Relaxed structures from a DFT study of interstitial H in amorphous In-Sn oxide (In:Sn = 9:1)

They can include metastable forms and reference structures, such as a clean host or a free molecule. Learned potentials proposed many of the starting structures, and made any amorphous part.

A periodic cell (HIn54O93Sn6, charge +1), relaxed in r2SCAN:
154
Lattice="12.6583 0 0 0 12.6583 0 0 0 12.6583" pbc="T T T"
O 9.717 3.46 0.067
O 6.41 8.887 0.139
O 10.006 9.291 0.082
O 3.713 10.096 0.245
In 7.953 10.395 0.164
O 11.178 6.377 0.313
O 3.137 3.279 0.453
O 8.93 12.192 0.63
Sn 5.13 3.108 0.671
O 3.865 6.373 0.944
In 11.125 0.416 1.058
O 5.391 1.171 1.065
In 9.317 7.516 1.064
In 4.337 12.019 1.059
In 7.514 0.953 1.233
In 1.88 1.727 1.243
O 7.263 3.111 1.155
In 2.209 5.02 1.339
In 11.838 9.552 1.353
In 2.673 8.27 1.502
O 1.299 9.984 1.563
O 0.977 6.769 1.759
O 6.64 6.806 2.009
In 9.342 3.68 2.075
O 11.638 4.064 2.108
O 8.271 9.148 2.079
O 5.946 11.161 2.104
O 11.584 11.386 2.199
O 9.815 1.572 2.327
In 6.059 9.03 2.251
O 0.221 1.064 2.397
O 9.578 5.855 2.386
Sn 11.78 6.111 2.363
O 2.926 0.154 2.558
O 4.975 4.002 2.576
O 11.045 8.064 2.558
O 1.666 3.386 2.687
In 0.947 11.747 2.774
In 4.736 6.183 2.875
O 4.181 8.339 2.978
O 7.016 1.049 3.304
O 2.796 5.778 3.666
In 7.945 6.179 3.669
In 12.432 2.678 3.753
In 6.315 2.905 3.843
O 8.151 4.046 3.803
In 9.559 0.559 4.148
In 8.746 9.609 4.06
In 6.372 11.845 4.054
O 12.318 6.222 4.326
O 6.573 9.506 4.317
In 2.933 3.802 4.377
O 8.383 11.595 4.385
O 6.04 6.156 4.482
In 3.26 0.346 4.639
O 4.314 2.211 4.627
O 0.628 8.77 4.598
O 1.55 11.861 4.705
O 11.519 0.938 4.837
O 8.983 7.586 4.827
In 11.297 8.004 4.847
O 11.057 3.899 4.949
In 1.723 7.045 4.925
O 10.548 9.924 4.984
O 4.684 11.539 5.218
O 1.235 3.076 5.412
O 8.525 1.712 5.478
In 5.099 9.056 5.629
In 9.151 3.652 5.718
In 1.351 10.196 5.843
O 6.364 3.554 5.942
O 3.067 8.588 5.969
O 3.913 4.983 6.085
Sn 5.887 5.498 6.323
In 12.525 4.384 6.436
O 8.161 5.428 6.555
O 3.189 0.922 6.746
O 12.346 11.244 6.717
Sn 11.683 0.611 6.801
In 4.899 2.312 6.751
O 1.104 6.221 6.773
O 6.232 7.505 6.804
In 8.564 7.561 6.946
O 10.84 7.957 7.027
O 6.116 0.649 7.079
In 10.484 10.28 7.069
O 9.912 12.422 7.18
O 11.685 2.552 7.345
In 8.175 0.99 7.406
O 8.502 9.645 7.369
H 10.48 5.753 7.46
O 2.502 10.986 7.533
In 4.481 11.957 7.466
O 4.965 9.889 7.571
O 8.939 2.983 7.793
In 1.853 2.052 7.937
In 2.862 5.295 7.85
O 11.197 5.342 7.961
O 1.036 8.96 8.057
Sn 3.113 9.101 8.087
O 1.211 4.013 8.176
O 0.4 0.528 8.325
O 3.808 3.098 8.305
In 12.407 7.281 8.342
O 5.762 5.277 8.389
O 3.699 7.211 8.473
In 7.761 4.542 8.572
In 0.652 11.051 8.67
O 8.097 6.841 8.935
In 5.948 7.411 8.961
In 7.706 10.543 9.012
In 10.649 3.243 9.062
O 11.32 10.449 9.124
O 7.797 12.61 9.258
O 4.495 12.488 9.526
O 6.813 3.03 9.75
O 6.418 9.25 9.782
O 0.959 6.557 9.937
O 10.609 1.352 9.968
In 4.89 3.803 10.04
O 3.203 5.039 10.097
O 3.216 9.399 10.139
O 1.619 2.061 10.171
O 9.142 4.528 10.168
In 1.262 4.24 10.34
O 11.036 7.805 10.265
In 6.184 0.674 10.539
O 11.89 3.992 10.491
In 9.439 6.551 10.537
O 1.33 11.781 10.524
In 3.049 7.115 10.593
In 12.514 0.801 10.654
In 3.085 0.715 10.756
O 8.913 10.598 10.755
O 5.1 7.267 10.925
In 9.308 0.105 10.98
Sn 10.841 9.885 10.96
O 4.707 2.063 11.258
In 5.108 9.733 11.306
O 7.807 1.378 11.715
In 7.917 3.506 11.665
O 11.218 11.951 11.71
In 0.114 7.066 11.835
O 6.162 11.55 11.823
O 12.538 9.37 11.937
In 1.862 10.235 11.882
O 5.879 4.525 11.993
O 8.225 6.592 12.188
O 2.023 7.977 12.166
O 0.9 4.938 12.335
O 12.473 1.764 12.572
In 11.723 3.813 12.559
In 6.125 6.626 12.597
O 2.611 0.118 12.655

A periodic cell (HIn54O93Sn6, charge +1), relaxed in HSE06:
154
Lattice="12.6583 0 0 0 12.6583 0 0 0 12.6583" pbc="T T T"
O 2.586 0.185 0.028
O 9.704 3.535 0.07
O 6.4 8.897 0.129
O 10.028 9.314 0.092
In 7.975 10.388 0.145
O 3.714 10.188 0.165
O 11.208 6.415 0.332
O 3.157 3.258 0.451
O 8.922 12.198 0.641
Sn 5.145 3.101 0.664
O 5.39 1.144 0.989
O 3.823 6.345 0.959
In 11.11 0.415 1.07
O 7.266 3.078 1.126
In 9.351 7.536 1.059
In 4.269 12.041 1.108
In 7.496 0.942 1.217
In 1.885 1.753 1.285
In 2.207 4.999 1.296
In 11.862 9.56 1.348
In 2.626 8.22 1.511
O 1.318 9.967 1.58
O 0.995 6.734 1.788
O 6.611 6.807 1.998
In 9.341 3.686 2.073
O 11.628 4.082 2.109
O 8.255 9.141 2.069
O 5.878 11.158 2.102
In 6.04 9.038 2.23
O 11.628 11.396 2.173
O 9.837 1.586 2.349
O 0.232 1.084 2.42
O 9.57 5.876 2.376
Sn 11.781 6.123 2.359
O 2.917 0.183 2.59
O 4.999 3.996 2.551
O 11.065 8.082 2.551
O 1.672 3.425 2.668
In 0.962 11.759 2.771
In 4.722 6.182 2.864
O 4.171 8.335 2.911
O 6.953 1.068 3.276
In 7.929 6.183 3.642
O 2.823 5.803 3.743
In 12.407 2.693 3.752
In 6.299 2.92 3.841
O 8.149 4.051 3.788
In 8.717 9.607 4.049
In 6.364 11.855 4.018
In 9.571 0.566 4.162
O 12.287 6.243 4.314
O 6.544 9.519 4.307
O 8.38 11.607 4.272
In 2.903 3.821 4.385
O 6.034 6.129 4.468
O 4.271 2.236 4.638
In 3.26 0.353 4.669
O 0.608 8.757 4.669
O 1.588 11.819 4.687
O 8.945 7.588 4.819
In 11.276 8.01 4.844
O 11.514 0.938 4.863
In 1.696 7.041 4.948
O 11.042 3.887 4.978
O 10.497 9.907 5.005
O 4.721 11.61 5.238
O 1.192 3.106 5.36
O 8.517 1.7 5.481
In 9.129 3.645 5.713
In 5.116 9.066 5.66
O 6.361 3.551 5.919
In 1.353 10.199 5.863
O 3.084 8.604 5.973
O 3.935 4.929 6.126
Sn 5.896 5.492 6.312
In 12.517 4.342 6.464
O 8.152 5.421 6.556
In 4.886 2.341 6.746
O 12.341 11.246 6.724
Sn 11.676 0.609 6.818
O 3.184 0.93 6.766
O 1.109 6.192 6.78
O 6.226 7.5 6.796
In 8.564 7.56 6.938
O 10.841 7.94 7.024
In 10.486 10.278 7.081
O 6.096 0.703 7.162
O 9.909 12.424 7.176
In 8.167 0.99 7.411
O 11.667 2.538 7.367
O 8.52 9.631 7.408
H 10.522 5.764 7.455
O 2.5 10.985 7.547
In 4.48 11.983 7.496
O 4.95 9.92 7.565
O 8.929 2.978 7.794
In 2.868 5.286 7.855
In 1.888 2.02 8.01
O 11.224 5.345 7.963
O 1.049 8.958 8.058
Sn 3.119 9.102 8.083
O 1.24 3.977 8.169
O 0.405 0.526 8.321
O 3.828 3.069 8.34
In 12.429 7.277 8.315
O 5.777 5.276 8.368
O 3.696 7.21 8.467
In 7.775 4.554 8.569
In 0.656 11.058 8.673
O 8.096 6.844 8.92
In 5.944 7.389 8.956
In 7.711 10.52 9.045
In 10.634 3.219 9.075
O 11.344 10.428 9.127
O 7.805 12.585 9.248
O 4.479 12.469 9.573
O 6.833 3.089 9.773
O 6.387 9.235 9.751
O 0.955 6.552 9.928
O 10.62 1.33 9.974
In 4.902 3.813 10.046
O 3.196 5.033 10.086
O 3.227 9.37 10.129
O 1.617 2.044 10.203
O 9.157 4.546 10.157
In 1.251 4.241 10.327
O 11.034 7.805 10.286
In 6.198 0.647 10.541
O 11.898 3.939 10.491
In 9.428 6.567 10.517
O 1.324 11.77 10.535
In 3.065 7.108 10.585
In 12.513 0.784 10.684
O 8.945 10.578 10.746
In 3.104 0.74 10.804
O 5.112 7.22 10.916
In 9.312 0.086 10.967
Sn 10.863 9.885 10.963
O 4.741 2.066 11.234
In 5.129 9.763 11.294
O 7.83 1.37 11.687
In 7.922 3.493 11.653
O 6.296 11.504 11.74
O 11.207 11.936 11.708
In 0.106 7.067 11.804
In 1.874 10.192 11.836
O 12.552 9.363 11.94
O 5.887 4.528 12.013
O 8.247 6.658 12.176
O 2.027 7.958 12.157
O 0.882 4.925 12.318
O 12.411 1.748 12.587
In 11.715 3.797 12.556
In 6.158 6.636 12.585

A periodic cell (HIn54O93Sn6, charge -1), relaxed in r2SCAN:
154
Lattice="12.6583 0 0 0 12.6583 0 0 0 12.6583" pbc="T T T"
O 2.71 0.108 0.042
O 6.486 8.878 0.149
O 10.011 9.302 0.145
In 7.955 10.438 0.235
O 3.757 10.04 0.277
O 3.194 3.31 0.43
O 11.235 6.439 0.412
O 9.788 3.577 0.452
O 8.888 12.29 0.55
Sn 5.171 3.115 0.655
O 3.927 6.344 0.935
O 5.435 1.179 1.049
In 4.495 11.979 0.997
In 11.153 0.445 1.075
In 9.363 7.478 1.098
O 7.181 3.182 1.241
In 7.574 1.071 1.308
In 2.157 1.688 1.369
In 2.235 4.996 1.381
In 11.87 9.56 1.368
In 2.715 8.249 1.519
O 1.339 9.97 1.559
O 1.065 6.774 1.853
O 6.681 6.769 2.012
O 11.922 4.133 2.133
O 8.319 9.087 2.145
O 6.077 11.117 2.098
O 11.66 11.415 2.173
O 0.363 1.073 2.331
In 6.116 8.988 2.282
O 9.767 1.501 2.368
Sn 11.867 6.165 2.438
In 9.71 3.678 2.546
O 9.682 5.886 2.517
O 3.086 0.103 2.608
O 4.951 3.983 2.626
O 11.131 8.101 2.626
O 1.865 3.312 2.73
In 1.045 11.75 2.744
In 4.774 6.155 2.888
O 4.23 8.317 2.98
O 6.921 1.046 3.334
In 12.579 2.663 3.747
O 2.822 5.791 3.658
In 7.968 6.177 3.72
In 6.283 2.898 3.94
O 8.086 4.07 3.887
In 8.745 9.574 4.149
In 6.381 11.829 4.095
In 9.624 0.533 4.261
O 8.4 11.586 4.332
O 12.297 6.187 4.448
O 6.592 9.468 4.355
O 10.803 3.731 4.538
In 3.027 3.848 4.463
O 6.052 6.185 4.515
O 0.678 8.735 4.626
In 3.338 0.328 4.732
O 11.601 0.912 4.726
O 1.635 11.817 4.681
O 4.309 2.21 4.764
O 9.028 7.556 4.911
In 11.34 8.039 4.891
In 1.777 7.006 4.993
O 10.58 9.965 4.972
O 4.683 11.409 5.218
O 1.138 3.453 5.315
O 8.476 1.722 5.479
In 5.109 9.012 5.669
In 9.157 3.643 5.812
In 1.389 10.187 5.859
O 6.284 3.562 6.026
O 3.064 8.564 6.004
O 3.876 5.181 6.093
H 0.961 1.235 6.321
Sn 5.871 5.522 6.37
In 12.402 4.508 6.461
O 8.087 5.385 6.636
Sn 11.89 0.674 6.717
O 12.428 11.241 6.749
O 1.117 6.249 6.845
O 6.214 7.492 6.846
O 3.358 0.848 6.871
O 6.238 0.405 6.954
O 10.902 8.073 7.044
O 10.04 12.485 7.024
In 5.099 2.19 7.061
In 8.774 7.435 7.055
In 10.524 10.338 7.06
O 11.486 2.634 7.165
In 8.249 0.927 7.409
O 8.559 9.61 7.379
In 4.532 11.842 7.505
O 4.933 9.791 7.631
O 2.493 10.945 7.586
O 8.92 2.928 7.842
In 1.824 1.977 7.933
In 2.788 5.246 7.875
O 11.092 5.363 7.903
Sn 3.057 9.04 8.136
O 3.663 3.18 8.209
O 1.096 3.946 8.207
O 0.996 8.918 8.171
In 12.329 7.168 8.354
O 5.75 5.284 8.494
O 3.679 7.169 8.527
O 0.239 0.512 8.556
In 7.622 4.338 8.584
In 0.627 11.027 8.733
O 6.343 2.603 9.026
In 10.69 3.38 8.998
O 8.096 6.895 8.989
In 5.96 7.436 8.972
In 7.801 10.503 9.039
O 11.267 10.461 9.156
O 7.872 12.582 9.284
O 4.511 12.523 9.523
O 6.439 9.279 9.796
O 10.565 1.526 10.041
In 4.808 3.752 9.99
O 0.956 6.537 9.955
O 3.158 5.009 10.141
O 1.621 2.074 10.216
O 8.925 4.434 10.224
O 3.233 9.377 10.185
In 1.184 4.24 10.346
O 11.001 7.773 10.334
In 6.206 0.761 10.476
In 9.435 6.458 10.503
O 11.756 4.219 10.566
In 3.057 7.073 10.633
O 1.37 11.753 10.586
In 12.459 0.806 10.655
In 3.072 0.69 10.773
O 8.89 10.611 10.836
In 9.286 0.214 11.004
O 5.115 7.297 10.957
Sn 10.814 9.907 11.002
O 4.7 2.082 11.27
In 5.138 9.715 11.322
O 7.79 1.614 11.647
O 11.184 11.96 11.694
In 0.086 7.069 11.805
O 5.954 4.492 11.875
O 12.535 9.373 11.941
In 1.898 10.186 11.896
O 6.093 11.602 11.855
In 8.068 3.728 12.031
O 8.284 6.43 12.248
O 2.013 7.943 12.196
O 0.929 4.944 12.364
O 12.335 1.775 12.539
In 11.751 3.828 12.621
In 6.15 6.61 12.598

A periodic cell (HIn54O93Sn6, charge -1), relaxed in HSE06:
154
Lattice="12.6583 0 0 0 12.6583 0 0 0 12.6583" pbc="T T T"
O 2.686 0.147 0.065
O 6.51 8.965 0.146
O 10.072 9.292 0.179
O 3.727 10.012 0.272
In 8.12 10.316 0.319
O 3.211 3.311 0.443
O 9.774 3.677 0.43
O 11.276 6.447 0.437
O 8.792 12.243 0.528
Sn 5.189 3.126 0.635
O 3.897 6.343 0.949
In 4.488 11.985 0.935
In 11.189 0.448 1.084
O 5.388 1.204 1.107
In 9.431 7.455 1.119
O 7.203 3.125 1.186
In 7.513 1.024 1.306
In 2.234 1.711 1.44
In 2.24 4.991 1.353
In 11.924 9.546 1.392
In 2.722 8.239 1.501
O 1.356 9.949 1.59
O 1.092 6.746 1.88
O 6.653 6.796 2
O 11.916 4.134 2.121
O 6.039 11.132 2.089
O 11.712 11.42 2.138
O 8.334 9.049 2.168
O 0.394 1.1 2.324
O 9.771 1.481 2.317
In 6.1 9.015 2.271
Sn 11.896 6.149 2.45
In 9.672 3.674 2.513
O 9.68 5.889 2.533
O 3.093 0.102 2.611
O 5.002 4.02 2.561
O 11.166 8.089 2.629
O 1.874 3.357 2.735
In 1.083 11.766 2.72
In 4.761 6.166 2.885
O 4.237 8.321 2.947
O 6.928 1.073 3.345
In 12.538 2.668 3.735
O 2.85 5.818 3.736
In 7.948 6.176 3.697
In 6.232 2.915 3.914
O 8.045 4.071 3.86
In 6.389 11.844 4.055
In 9.616 0.559 4.225
In 8.721 9.571 4.172
O 8.414 11.59 4.228
O 12.279 6.189 4.448
O 6.575 9.482 4.351
O 10.713 3.644 4.456
In 2.975 3.874 4.5
O 6.049 6.168 4.51
In 3.347 0.348 4.714
O 11.586 0.897 4.734
O 4.272 2.254 4.71
O 0.659 8.724 4.702
O 1.664 11.804 4.655
O 8.993 7.549 4.911
In 11.327 8.023 4.896
In 1.767 7.016 5.024
O 10.549 9.93 4.999
O 4.719 11.476 5.211
O 1.077 3.468 5.286
O 8.496 1.679 5.504
In 5.119 9.017 5.685
In 9.109 3.62 5.774
In 1.393 10.211 5.857
O 6.278 3.555 6.017
O 3.077 8.58 6.008
O 3.897 5.142 6.138
H 0.956 1.239 6.341
Sn 5.88 5.517 6.366
In 12.458 4.47 6.562
O 8.088 5.376 6.646
Sn 11.892 0.672 6.721
O 3.359 0.883 6.819
O 6.189 7.487 6.846
O 12.432 11.238 6.757
O 1.149 6.231 6.867
O 6.246 0.441 7.015
In 8.779 7.436 7.046
In 5.111 2.203 7.086
O 10.903 8.047 7.051
In 10.54 10.331 7.073
O 10.061 12.471 7.073
O 11.492 2.624 7.184
In 8.272 0.904 7.431
O 8.581 9.607 7.393
In 4.519 11.876 7.476
O 4.915 9.833 7.609
O 2.485 10.95 7.581
O 8.922 2.925 7.828
In 2.824 5.242 7.902
O 11.143 5.35 7.938
In 1.863 1.934 7.979
Sn 3.064 9.053 8.13
O 3.69 3.163 8.248
O 1.158 3.913 8.213
O 1.015 8.915 8.194
In 12.352 7.164 8.348
O 5.775 5.294 8.492
O 3.689 7.187 8.539
O 0.245 0.503 8.565
In 7.629 4.328 8.571
In 0.634 11.026 8.738
In 10.675 3.349 9.005
O 8.098 6.95 8.975
In 5.957 7.434 8.978
O 6.363 2.636 9.055
In 7.822 10.455 9.062
O 11.287 10.431 9.167
O 7.86 12.528 9.299
O 4.428 0.06 9.41
O 6.387 9.297 9.769
O 10.529 1.486 10.027
In 4.823 3.767 10.005
O 0.949 6.519 9.954
O 3.166 5.018 10.141
O 1.615 2.06 10.232
O 8.907 4.47 10.221
O 3.238 9.373 10.176
In 1.193 4.225 10.347
In 6.167 0.772 10.423
O 10.995 7.769 10.369
In 9.4 6.496 10.496
In 12.433 0.798 10.648
O 11.781 4.128 10.557
In 3.07 7.079 10.63
O 1.358 11.735 10.599
In 3.08 0.715 10.82
O 8.899 10.538 10.858
In 9.264 0.171 11.006
O 5.128 7.298 10.978
Sn 10.844 9.897 11.012
O 4.724 2.123 11.296
In 5.134 9.739 11.328
O 7.775 1.565 11.612
O 11.151 11.943 11.691
In 0.088 7.055 11.792
O 5.78 11.721 11.761
O 5.994 4.512 11.882
In 1.904 10.154 11.865
In 8.073 3.636 11.982
O 12.55 9.366 11.957
O 8.299 6.572 12.24
O 2.005 7.919 12.181
O 0.92 4.927 12.352
O 12.248 1.763 12.511
In 11.747 3.819 12.619
In 6.188 6.622 12.596

A periodic cell (In54O93Sn6), relaxed in r2SCAN:
153
Lattice="12.6583 0 0 0 12.6583 0 0 0 12.6583" pbc="T T T"
O 6.456 8.918 0.097
O 9.981 9.319 0.088
O 9.809 3.419 0.212
O 3.716 10.065 0.228
In 7.953 10.442 0.179
O 11.205 6.418 0.348
O 3.139 3.3 0.461
O 8.868 12.298 0.515
Sn 5.133 3.137 0.613
O 3.899 6.357 0.896
In 4.418 12.023 0.941
In 11.15 0.459 1.029
O 5.402 1.216 1.025
In 9.323 7.507 1.044
In 7.504 1.027 1.23
O 7.271 3.168 1.195
In 1.96 1.712 1.265
In 11.84 9.565 1.333
In 2.221 5.015 1.389
In 2.683 8.272 1.468
O 1.302 9.988 1.526
O 1.025 6.781 1.82
O 6.656 6.808 1.965
O 11.727 4.088 2.143
O 8.278 9.13 2.089
O 6.002 11.171 2.059
O 11.605 11.416 2.143
In 9.486 3.666 2.236
In 6.067 9.036 2.224
O 0.257 1.076 2.376
O 9.826 1.535 2.357
O 9.608 5.86 2.401
Sn 11.812 6.144 2.369
O 2.977 0.135 2.519
O 5.003 4.008 2.531
O 11.059 8.087 2.55
In 0.984 11.751 2.73
O 1.727 3.343 2.756
In 4.754 6.17 2.841
O 4.193 8.324 2.939
O 6.968 1.066 3.291
O 2.807 5.757 3.626
In 7.951 6.181 3.658
In 12.506 2.65 3.796
O 8.154 4.053 3.833
In 6.288 2.917 3.878
In 8.695 9.583 4.101
In 6.338 11.864 4.056
In 9.581 0.527 4.188
O 12.306 6.236 4.342
O 6.544 9.494 4.301
O 8.354 11.592 4.333
In 2.958 3.823 4.473
O 6.048 6.129 4.452
O 0.643 8.793 4.535
In 3.277 0.383 4.621
O 4.323 2.233 4.674
O 1.542 11.908 4.675
O 11.548 0.913 4.838
O 9.003 7.556 4.846
In 11.312 8.049 4.816
O 11.041 3.852 4.873
In 1.735 7.051 4.886
O 10.529 9.959 4.933
O 4.609 11.467 5.14
O 8.525 1.737 5.457
O 1.238 3.116 5.511
In 5.077 9.018 5.62
In 9.172 3.677 5.743
In 1.348 10.221 5.791
O 3.031 8.571 5.939
O 6.297 3.559 5.968
O 3.871 5.153 6.053
Sn 5.858 5.518 6.32
In 12.405 4.478 6.44
O 8.078 5.389 6.57
O 3.2 0.917 6.747
O 1.092 6.241 6.726
O 12.334 11.22 6.699
Sn 11.674 0.589 6.807
O 6.177 7.491 6.788
O 6.15 0.455 6.854
In 5.017 2.227 6.953
In 8.754 7.421 6.998
O 10.885 8.043 6.986
In 10.473 10.266 7.036
O 9.886 12.41 7.119
O 11.748 2.53 7.322
O 8.514 9.569 7.346
In 8.14 0.985 7.376
In 4.433 11.898 7.398
O 2.453 10.946 7.504
O 4.898 9.844 7.555
In 1.749 2.125 7.794
O 9 2.94 7.78
In 2.793 5.31 7.831
O 11.093 5.343 7.912
O 0.979 8.905 8.099
Sn 3.044 9.054 8.071
O 3.65 3.204 8.166
O 1.113 4.08 8.209
O 0.405 0.494 8.306
In 12.325 7.141 8.301
O 5.756 5.287 8.442
In 7.647 4.341 8.501
O 3.674 7.192 8.485
In 0.618 11.003 8.663
O 8.082 6.88 8.934
In 5.958 7.439 8.929
O 6.372 2.616 8.959
In 10.717 3.396 8.995
In 7.761 10.523 8.975
O 11.258 10.488 9.12
O 7.81 12.595 9.224
O 4.454 12.591 9.409
O 6.403 9.296 9.739
O 10.621 1.473 9.95
In 4.821 3.771 9.915
O 0.952 6.559 9.925
O 1.563 2.095 10.125
O 3.177 5.033 10.122
O 3.198 9.405 10.127
O 8.928 4.439 10.157
In 1.209 4.269 10.338
O 10.984 7.791 10.291
In 6.156 0.757 10.405
In 9.423 6.467 10.455
O 1.311 11.777 10.505
In 12.496 0.808 10.604
O 11.787 4.2 10.559
In 3.045 7.099 10.601
In 3.043 0.745 10.685
O 8.876 10.643 10.772
In 9.278 0.217 10.933
O 5.105 7.311 10.914
Sn 10.797 9.915 10.955
O 4.676 2.118 11.218
In 5.106 9.743 11.271
O 7.754 1.579 11.569
O 11.173 12.002 11.674
In 0.066 7.083 11.768
In 1.864 10.224 11.846
O 6.024 11.643 11.795
In 8.025 3.674 11.899
O 5.947 4.487 11.858
O 12.51 9.397 11.907
O 8.261 6.458 12.189
O 1.986 7.971 12.152
O 0.927 4.956 12.364
O 12.495 1.767 12.542
O 2.659 0.139 12.605
In 11.789 3.811 12.603
In 6.136 6.629 12.556

A periodic cell (HIn54O93Sn6, charge +1), relaxed in r2SCAN:
154
Lattice="12.6583 0 0 0 12.6583 0 0 0 12.6583" pbc="T T T"
O 9.706 3.406 0.138
O 6.535 9.138 0.098
O 10.093 9.258 0.129
O 2.426 12.623 0.121
O 3.092 3.298 0.348
O 11.194 6.362 0.327
O 3.727 9.967 0.34
In 8.248 10.335 0.364
Sn 5.091 3.112 0.553
O 8.922 12.253 0.709
O 3.876 6.395 0.933
In 11.147 0.428 1.077
O 5.234 1.193 1.11
O 7.198 3.037 1.059
In 9.378 7.455 1.085
In 4.294 11.972 1.057
In 7.338 0.882 1.193
In 1.873 1.743 1.22
In 2.236 5.019 1.351
In 11.909 9.51 1.401
In 2.708 8.248 1.51
O 1.331 9.943 1.606
O 0.997 6.759 1.824
O 6.647 6.868 1.962
O 6.067 11.25 1.999
O 11.693 4.076 2.091
In 9.416 3.637 2.175
In 6.088 9.086 2.208
O 8.346 9.072 2.158
O 11.615 11.37 2.179
O 0.257 1.043 2.4
O 4.963 4.078 2.425
O 9.613 5.832 2.427
Sn 11.822 6.09 2.401
O 10.046 1.616 2.481
O 2.946 0.152 2.554
O 1.716 3.372 2.639
O 11.102 8.03 2.6
In 0.986 11.742 2.753
In 4.758 6.21 2.861
O 4.246 8.367 2.981
O 6.983 1.107 3.268
In 12.376 2.644 3.702
In 6.213 2.954 3.696
O 8.036 4.079 3.714
O 2.818 5.815 3.662
In 7.953 6.223 3.66
In 6.427 11.896 4.016
In 9.718 0.523 4.239
In 8.749 9.607 4.155
O 6.585 9.568 4.286
O 8.44 11.62 4.275
In 2.834 3.851 4.408
O 12.279 6.174 4.423
O 6.05 6.244 4.479
In 3.28 0.373 4.575
O 4.276 2.308 4.562
O 0.674 8.714 4.641
O 10.788 3.81 4.746
O 1.613 11.804 4.676
O 11.657 0.924 4.92
O 9.031 7.582 4.86
In 11.334 8.048 4.851
In 1.815 7.029 5.02
O 10.595 9.982 4.979
O 4.732 11.598 5.15
O 1.008 3.379 5.267
O 8.52 1.642 5.461
In 5.153 8.994 5.611
In 8.94 3.64 5.669
O 6.385 3.598 5.851
In 1.363 10.191 5.858
O 3.113 8.571 5.967
In 12.185 4.635 6.135
O 3.915 5.07 6.072
Sn 5.896 5.539 6.325
O 8.096 5.449 6.549
O 3.242 0.956 6.613
In 4.978 2.305 6.656
O 1.156 6.113 6.818
O 6.232 7.522 6.822
O 12.425 11.295 6.774
Sn 11.831 0.69 6.89
In 8.791 7.471 7.009
O 10.931 8.052 7.019
O 6.179 0.656 7.087
In 10.562 10.324 7.073
O 10.028 12.484 7.187
O 11.837 2.668 7.33
In 4.51 11.947 7.339
In 8.254 0.98 7.407
O 8.588 9.612 7.359
O 4.977 9.904 7.53
O 2.529 10.98 7.531
O 8.972 2.996 7.763
H 0.472 3.307 7.926
In 2.837 5.213 7.851
O 11.2 5.339 7.885
O 1.049 8.914 8.044
Sn 3.129 9.082 8.077
O 3.954 3.202 8.215
In 2.359 1.713 8.348
O 1.351 3.644 8.304
In 12.39 7.13 8.319
O 0.516 0.556 8.435
O 5.836 5.303 8.428
O 3.727 7.195 8.48
In 7.822 4.559 8.572
In 0.696 11.004 8.716
In 10.724 3.406 8.985
O 8.129 6.876 8.957
In 5.972 7.456 8.962
In 7.816 10.478 9.018
O 4.189 0.435 9.126
O 11.319 10.5 9.152
O 7.794 12.562 9.23
O 6.854 2.964 9.697
O 6.39 9.331 9.769
O 10.647 1.431 9.926
O 0.981 6.508 9.932
In 4.959 3.873 9.997
O 3.209 5.026 10.06
O 3.213 9.4 10.132
O 9.149 4.523 10.213
In 6.129 0.854 10.254
O 11.049 7.82 10.302
O 1.795 1.948 10.431
O 11.984 3.936 10.507
In 1.378 4.097 10.503
In 9.46 6.556 10.55
In 3.038 7.121 10.57
O 1.357 11.718 10.557
In 12.56 0.82 10.67
O 8.925 10.62 10.832
In 9.339 0.156 10.917
In 3.269 0.48 10.998
O 5.105 7.35 10.958
Sn 10.881 9.907 10.981
O 4.74 2.155 11.259
In 5.074 9.753 11.31
O 5.128 11.911 11.49
O 7.713 1.253 11.661
In 7.942 3.415 11.674
O 11.202 11.986 11.711
In 0.112 7.046 11.797
O 5.927 4.567 11.911
In 1.87 10.212 11.946
O 12.555 9.374 11.966
O 8.234 6.678 12.186
O 2.01 7.945 12.169
O 0.895 4.96 12.375
O 12.46 1.781 12.591
In 11.7 3.823 12.558
In 6.143 6.618 12.577
